Relaxed crystal structures

YCrO4 (I41/amd), relaxed in r2SCANh:
{"group": "I4_1/amd", "origin": 2, "cell": {"a": 7.098, "c": 6.226}, "sites": [["Y", "4a", 0, 0.75, 0.125], ["Cr", "4b", 0, 0.25, 0.375], ["O", "16h", 0, 0.0677, 0.2018]]}
